Relaxed structures from a DFT study of these cases:
- a 2-atom Nb cluster on monolayer h-BN
- a single Nb adatom on monolayer h-BN
- a 3-atom Nb cluster on monolayer h-BN
- a 4-atom Nb cluster on monolayer h-BN
- a 5-atom Nb cluster on monolayer h-BN
- a 6-atom Nb cluster on monolayer h-BN

They can include metastable forms and reference structures, such as a clean host or a free molecule. Learned potentials proposed many of the starting structures, and made any amorphous part.

A slab (B25N25Nb6), relaxed in PBEsol:
56
Lattice="12.5185 0 0 6.2592 10.8413 0 0 0 18.5311" pbc="T T F"
B 5.01 0.001 1.904
B 7.506 0.003 1.926
N 3.76 0.725 1.923
N 6.261 0.724 1.897
B 1.253 2.171 1.947
B 3.757 2.167 1.926
B 6.26 2.168 1.915
B 8.762 2.173 1.925
B 11.266 2.173 1.92
N 2.503 2.889 1.938
N 5.007 2.887 1.929
N 7.512 2.888 1.922
N 10.015 2.892 1.916
N 12.519 2.891 1.909
B 10.016 4.338 1.929
B 12.517 4.337 1.893
N 11.267 5.059 1.889
N 13.769 5.058 1.908
B 11.267 6.506 1.895
B 13.764 6.504 1.906
N 10.021 7.231 1.94
N 12.518 7.228 1.878
B 12.515 8.673 1.89
N 11.271 9.399 1.894
N 13.766 9.399 1.926
B 10.009 0.013 2.037
B 12.519 0.006 2.024
N 1.256 0.725 2.016
N 8.76 0.726 1.954
N 11.266 0.726 1.965
B 5.014 4.328 2.021
B 7.506 4.33 2.003
B 15.018 4.333 1.957
N 3.75 5.052 2.044
N 8.764 5.058 1.994
B 8.774 6.506 1.999
N 15.012 7.228 1.964
B 10.02 8.681 1.973
B 15.005 8.669 2.021
B 8.777 10.837 2.01
N 6.26 5.035 2.102
B 16.255 6.5 2.075
N 8.787 9.407 2.094
N 7.531 7.223 2.154
N 6.269 9.417 2.219
N 16.246 9.409 2.196
N 4.977 7.206 2.269
B 6.27 6.481 2.385
B 7.541 8.677 2.354
B 17.515 8.678 2.492
Nb 7.407 7.116 4.486
Nb 6.282 9.605 4.528
Nb 5.044 7.04 4.561
Nb 16.308 9.46 4.583
Nb 6.812 8.178 6.709
Nb 17.162 8.819 6.695

A slab (B25N25Nb6), relaxed in rev-vdW-DF2:
56
Lattice="12.5465 0 0 6.2732 10.8656 0 0 0 18.5725" pbc="T T F"
B 5.021 0.001 1.916
B 7.523 0.002 1.928
N 3.768 0.727 1.939
N 6.274 0.725 1.909
N 8.78 0.727 1.95
B 3.765 2.172 1.947
B 6.274 2.172 1.929
B 8.782 2.177 1.931
B 11.291 2.178 1.932
N 5.019 2.894 1.948
N 7.529 2.894 1.931
N 10.038 2.898 1.926
N 12.547 2.897 1.932
B 10.038 4.347 1.939
B 12.545 4.347 1.917
N 11.292 5.071 1.906
N 13.8 5.07 1.931
B 11.292 6.521 1.904
B 13.796 6.519 1.919
N 10.043 7.247 1.936
N 12.546 7.244 1.889
B 12.543 8.692 1.896
N 11.296 9.42 1.901
N 13.797 9.419 1.924
B 10.032 0.011 2.025
B 12.547 0.007 2.028
N 1.258 0.727 2.024
N 11.291 0.727 1.966
B 1.255 2.176 1.967
N 2.509 2.896 1.962
B 5.025 4.338 2.03
B 7.523 4.34 2.005
B 15.052 4.343 1.978
N 8.784 5.069 1.996
B 8.793 6.52 1.994
N 15.047 7.244 1.965
B 10.042 8.7 1.965
B 15.041 8.689 2.013
B 8.796 10.862 2.009
N 6.273 5.048 2.099
N 3.759 5.064 2.055
B 16.293 6.515 2.074
N 8.803 9.427 2.071
N 7.547 7.24 2.15
N 6.282 9.437 2.218
N 16.285 9.429 2.183
N 4.989 7.224 2.273
B 7.556 8.696 2.317
B 6.284 6.496 2.379
B 17.553 8.698 2.468
Nb 7.429 7.125 4.522
Nb 5.058 7.05 4.602
Nb 16.346 9.484 4.627
Nb 6.302 9.622 4.571
Nb 6.84 8.195 6.764
Nb 17.199 8.837 6.755
